Relaxed structures: InAs/Al0.5625Ga0.4375As0.25Sb0.75 on InP(001)

Each layer is strained to the substrate's lattice, and an alloy is one quasirandom cell.

Bulk Al0.5625Ga0.4375As0.25Sb0.75, strained in its (001) plane (9 Al, 4 As, 7 Ga and 12 Sb atoms), relaxed in r2SCAN+rVV10:
32
Lattice="8.3226 0 0 0 8.3226 0 0 0 12.2878" pbc="T T T"
Al 4.177 4.044 0.658
Al 8.314 4.168 0.745
Ga 4.158 0.054 0.845
Al 0.008 0.005 0.944
As 2.105 0.022 2.286
As 6.223 0.007 2.27
Sb 2.108 4.149 2.297
Sb 6.218 4.158 2.29
Al 6.237 1.969 3.745
Ga 6.22 6.346 3.741
Ga 2.092 1.97 3.791
Ga 2.104 6.362 3.762
Sb 8.311 2.028 5.339
Sb 8.308 6.304 5.331
Sb 4.178 2.035 5.361
Sb 4.177 6.301 5.354
Al 0 4.154 6.872
Ga 4.158 4.17 6.859
Ga 4.237 0.004 6.992
Al 8.21 0.019 7.016
Sb 2.09 0.02 8.474
As 6.212 0.035 8.469
Sb 2.101 4.14 8.477
Sb 6.22 4.144 8.466
Al 6.233 6.368 9.905
Al 6.139 1.969 10.012
Ga 2.087 6.258 10.005
Al 2.201 2.058 10.115
Sb 8.306 2.024 11.544
Sb 4.178 6.275 11.542
Sb 8.304 6.307 11.534
As 4.194 2.004 11.563

A superlattice of the two layers (13 Al, 30 As, 11 Ga, 24 In and 18 Sb atoms), relaxed in r2SCAN:
96
Lattice="8.3226 0 0 0 8.3226 0 0 0 37.3554" pbc="T T T"
In 0.005 4.179 0.743
In 4.16 4.168 0.77
In 0.01 8.3 0.827
In 4.153 0.002 0.856
As 2.074 4.169 2.348
As 6.251 4.167 2.342
As 2.073 8.316 2.416
As 6.251 8.318 2.399
In 6.249 2.096 3.949
In 2.075 2.099 3.956
In 2.08 6.225 3.968
In 6.245 6.227 3.959
As -0.001 2.089 5.539
As 4.164 2.088 5.526
As 4.165 6.234 5.539
As 8.321 6.235 5.544
In 0 0.001 7.114
In 4.162 0.003 7.108
In 0 4.16 7.125
In 4.163 4.158 7.118
As 2.083 0.001 8.694
As 6.241 0.001 8.694
As 2.084 4.16 8.696
As 6.241 4.161 8.695
In 2.082 2.083 10.275
In 6.242 2.083 10.273
In 2.083 6.24 10.274
In 6.241 6.24 10.272
As -0.001 2.092 11.853
As 4.163 2.092 11.854
As -0.001 6.231 11.85
As 4.163 6.232 11.855
In 4.165 0.002 13.414
In 8.32 -0.001 13.41
In 4.164 4.161 13.453
In 8.321 4.162 13.451
As 2.08 0.003 14.975
As 6.244 0 14.989
As 2.081 4.161 15.037
As 6.243 4.162 15.044
In 2.077 2.051 16.584
In 6.245 2.054 16.595
In 2.082 6.275 16.578
In 6.241 6.27 16.596
As 0.006 2.042 18.194
As 4.155 2.04 18.186
As 0.01 6.287 18.182
As 4.152 6.28 18.18
Al 0.015 4.17 19.444
Al 4.144 4.165 19.45
Al 0.005 8.32 19.601
Ga 4.155 8.317 19.612
Sb 6.243 4.174 21.001
As 2.074 8.32 21.005
As 6.247 8.311 20.983
Sb 2.078 4.168 21.062
Al 6.239 1.969 22.439
Ga 2.086 1.957 22.502
Ga 6.249 6.344 22.475
Ga 2.074 6.37 22.517
Sb 4.18 2.029 24.064
Sb 8.303 2.021 24.052
Sb 4.181 6.3 24.065
Sb 8.302 6.303 24.099
Al 8.322 4.137 25.603
Ga 4.157 4.166 25.571
Ga 4.238 0.003 25.704
Al 8.206 0.029 25.752
Sb 2.095 0.025 27.196
As 6.205 0.037 27.192
Sb 2.105 4.136 27.199
Sb 6.214 4.14 27.187
Al 6.231 6.369 28.622
Al 6.137 1.967 28.732
Ga 2.088 6.258 28.726
Al 2.204 2.058 28.841
As 4.199 2.001 30.283
Sb 8.303 2.021 30.262
Sb 4.182 6.275 30.266
Sb 8.3 6.308 30.254
Al 4.193 4.038 31.662
Al 8.296 4.166 31.748
Ga 4.16 0.057 31.859
Al 0.007 0.005 31.955
As 2.105 0.027 33.298
As 6.224 0.013 33.291
Sb 2.108 4.143 33.264
Sb 6.218 4.148 33.321
Ga 2.118 6.339 34.737
Ga 2.086 1.993 34.791
Al 6.239 1.959 34.793
Ga 6.214 6.352 34.764
Sb 0.012 6.284 36.29
Sb 0.007 2.035 36.357
Sb 4.157 2.041 36.367
Sb 4.157 6.29 36.355
